Relaxed crystal structures

Ca2InSbO6 (R3), relaxed in r2SCAN:
{"group": "R3", "cell": {"a": 5.627, "c": 13.972}, "sites": [["Ca", "3a", 0, 0, 0], ["Ca", "3a", 0, 0, 0.499], ["In", "3a", 0, 0, 0.2301], ["Sb", "3a", 0, 0, 0.7259], ["O", "9b", -0.0535, 0.6967, 0.6373], ["O", "9b", 0.0708, 0.3301, 0.7988]]}

Ca2BiInO6 (R3), relaxed in r2SCAN:
{"group": "R3", "cell": {"a": 5.715, "c": 14.45}, "sites": [["Ca", "3a", 0, 0, 0], ["Ca", "3a", 0, 0, 0.499], ["In", "3a", 0, 0, 0.2242], ["Bi", "3a", 0, 0, 0.7201], ["O", "9b", -0.0429, 0.6936, 0.6251], ["O", "9b", 0.0673, 0.3479, 0.7904]]}

Ca2BiGaO6 (R3), relaxed in r2SCAN:
{"group": "R3", "cell": {"a": 5.591, "c": 13.753}, "sites": [["Ca", "3a", 0, 0, 0], ["Ca", "3a", 0, 0, 0.4981], ["Ga", "3a", 0, 0, 0.2317], ["Bi", "3a", 0, 0, 0.7299], ["O", "9b", -0.073, 0.6701, 0.6348], ["O", "9b", 0.0863, 0.356, 0.8057]]}
